Relaxed structures: I-42m Cu2CdSnS4(001) on Fd-3m MgIn2S4(100)

2 cells of Cu2CdSnS4(001) on 1 of MgIn2S4(100), with [1-10] along [011]; the film is strained by −3.2% and −3.2% in the plane and +4.5% along its normal. The learned potential PET-MAD placed the film on the substrate, for up to three pairs of terminations. DFT then relaxed up to 6 Å on each side of the interface, with the rest of the substrate held and the rest of the film rigid, and the same atoms of each slab alone.

The interface (10 Cd, 20 Cu, 14 In, 7 Mg, 68 S and 10 Sn atoms), relaxed in r2SCAN+rVV10:
129
Lattice="7.6116 0 0 0 7.6116 0 0 0 61.44" pbc="T T F"
S 5.643 0.516 6.873
S 2.024 3.241 7.321
In 3.841 1.773 7.645
Mg 6.57 0.063 9.011
In 1.961 3.844 9.762
S 3.935 5.583 9.764
S 7.596 5.63 10.018
S 7.507 2.088 10.125
S 3.897 1.944 10.18
In 5.653 3.881 10.377
Mg 3.842 7.392 11.419
S 1.859 3.844 12.507
In 0.074 1.936 12.709
In 0.106 5.737 12.702
S 1.84 0.024 12.789
S 5.882 7.595 12.784
S 5.902 3.853 12.853
Mg 3.806 3.806 14.06
S 0 1.8 15.333
S 0 5.811 15.333
In 1.903 0 15.405
In 5.709 0 15.405
S 3.806 1.8 15.478
S 3.806 5.811 15.478
Mg 0 3.806 16.751
S 2.006 0 18.024
S 5.606 0 18.024
In 3.806 1.903 18.096
In 3.806 5.709 18.096
S 2.006 3.806 18.169
S 5.606 3.806 18.169
Mg 0 0 19.442
S 3.815 2.057 20.747
S 7.597 2.077 20.685
S 3.797 5.631 20.718
In 1.886 3.87 20.798
In 5.707 3.89 20.804
S 7.606 5.663 20.953
Mg 3.912 0.004 22.122
In 7.563 1.84 23.178
S 1.705 3.77 23.404
S 1.854 0.117 23.534
S 5.831 3.807 23.453
S 5.824 0.105 23.653
In 7.571 5.845 23.667
Mg 3.752 2.839 24.301
S 0.418 5.791 26.176
S 3.901 1.56 26.273
In 2.11 7.514 26.273
Cu 2.829 2.734 27.776
Cu 6.558 6.106 27.861
S 6.126 0.536 28.605
S 6.024 4.106 28.605
S 2.45 4.69 28.648
S 2.069 0.769 28.776
Cd 0.424 4.318 30.104
Cd 4.176 0.525 30.167
Sn 4.257 4.369 30.228
Sn 0.202 0.508 30.311
S 0.335 2.42 31.788
S 4.134 2.491 31.77
S 0.367 6.23 31.803
S 4.195 6.222 31.794
Cu 2.24 2.447 33.044
Cu 6.034 2.447 33.034
Cu 2.281 6.252 33.037
Cu 6.086 6.25 33.062
S 2.313 0.54 34.298
S 6.008 0.544 34.3
S 2.202 4.35 34.3
S 6.118 4.346 34.298
Cd 0.355 0.543 35.874
Sn 4.159 0.544 35.877
Sn 0.353 4.349 35.877
Cd 4.161 4.349 35.874
S 4.154 2.393 37.453
S 0.354 2.498 37.451
S 0.349 6.198 37.453
S 4.16 6.304 37.451
Cu 2.255 2.445 38.713
Cu 6.061 2.446 38.71
Cu 2.256 6.251 38.71
Cu 6.061 6.251 38.713
S 2.202 0.544 39.972
S 6.118 0.54 39.969
S 2.313 4.346 39.969
S 6.008 4.35 39.972
Sn 0.353 0.544 41.548
Cd 4.161 0.543 41.546
Cd 0.355 4.349 41.546
Sn 4.159 4.349 41.548
S 0.349 2.393 43.124
S 4.16 2.498 43.122
S 4.154 6.198 43.124
S 0.354 6.304 43.122
Cu 2.256 2.446 44.382
Cu 6.061 2.445 44.385
Cu 2.255 6.251 44.385
Cu 6.061 6.251 44.382
S 2.313 0.54 45.641
S 6.008 0.544 45.643
S 2.202 4.35 45.643
S 6.118 4.346 45.641
Cd 0.355 0.543 47.217
Sn 4.159 0.544 47.219
Sn 0.353 4.349 47.219
Cd 4.161 4.349 47.217
S 4.154 2.393 48.796
S 0.354 2.498 48.794
S 0.349 6.198 48.796
S 4.16 6.304 48.794
Cu 2.253 2.451 50.055
Cu 6.06 2.453 50.064
Cu 2.254 6.258 50.064
Cu 6.059 6.257 50.055
S 6.119 0.542 51.296
S 2.21 0.554 51.299
S 2.314 4.348 51.296
S 6.015 4.36 51.299
Sn 0.357 0.546 52.877
Cd 4.164 0.548 52.911
Cd 0.358 4.354 52.911
Sn 4.163 4.352 52.877
S 0.159 2.365 54.467
S 4.37 2.535 54.469
S 3.965 6.171 54.467
S 0.565 6.341 54.469
Cu 2.265 2.443 54.568
Cu 6.071 6.249 54.568

The strained slab of I-42m Cu2CdSnS4(001) alone (10 Cd, 20 Cu, 40 S and 10 Sn atoms), relaxed in r2SCAN+rVV10:
80
Lattice="7.6116 0 0 0 7.6116 0 0 0 40.32" pbc="T T F"
Cu 2.258 2.46 7.125
Cu 6.064 6.265 7.126
S 2.177 0.35 7.23
S 6.148 0.763 7.23
S 5.983 4.156 7.23
S 2.343 4.569 7.23
Sn 0.356 0.553 8.837
Cd 4.163 0.553 8.803
Cd 0.357 4.359 8.803
Sn 4.163 4.359 8.837
S 0.363 2.409 10.407
S 4.157 2.503 10.407
S 4.168 6.214 10.407
S 0.351 6.309 10.407
Cu 2.26 2.453 11.664
Cu 6.066 2.452 11.65
Cu 2.26 6.257 11.65
Cu 6.065 6.259 11.664
S 2.312 0.548 12.911
S 6.008 0.551 12.913
S 2.202 4.357 12.913
S 6.118 4.354 12.911
Cd 0.354 0.55 14.488
Sn 4.159 0.551 14.49
Sn 0.353 4.357 14.49
Cd 4.16 4.356 14.488
S 4.154 2.4 16.066
S 0.353 2.506 16.064
S 0.348 6.206 16.066
S 4.159 6.311 16.064
Cu 2.254 2.453 17.326
Cu 6.061 2.453 17.324
Cu 2.255 6.259 17.324
Cu 6.06 6.258 17.326
S 6.118 0.548 18.583
S 2.202 0.551 18.585
S 2.312 4.354 18.583
S 6.008 4.357 18.585
Sn 0.353 0.551 20.161
Cd 4.16 0.55 20.159
Cd 0.354 4.356 20.159
Sn 4.159 4.357 20.161
S 0.348 2.4 21.738
S 4.159 2.506 21.736
S 4.154 6.206 21.738
S 0.353 6.311 21.736
Cu 2.255 2.453 22.995
Cu 6.06 2.453 22.998
Cu 2.254 6.258 22.998
Cu 6.061 6.259 22.995
S 2.312 0.548 24.254
S 6.008 0.551 24.256
S 2.202 4.357 24.256
S 6.118 4.354 24.254
Cd 0.354 0.55 25.83
Sn 4.159 0.551 25.833
Sn 0.353 4.357 25.833
Cd 4.16 4.356 25.83
S 4.154 2.4 27.409
S 0.353 2.506 27.407
S 0.348 6.206 27.409
S 4.159 6.311 27.407
Cu 2.252 2.459 28.669
Cu 6.06 2.46 28.677
Cu 2.254 6.266 28.677
Cu 6.058 6.265 28.669
S 6.119 0.549 29.91
S 2.209 0.561 29.912
S 2.313 4.355 29.91
S 6.015 4.367 29.912
Sn 0.357 0.554 31.49
Cd 4.164 0.555 31.525
Cd 0.358 4.361 31.525
Sn 4.162 4.36 31.49
S 0.159 2.373 33.08
S 4.37 2.543 33.082
S 3.964 6.179 33.08
S 0.564 6.349 33.082
Cu 2.265 2.45 33.182
Cu 6.07 6.256 33.182
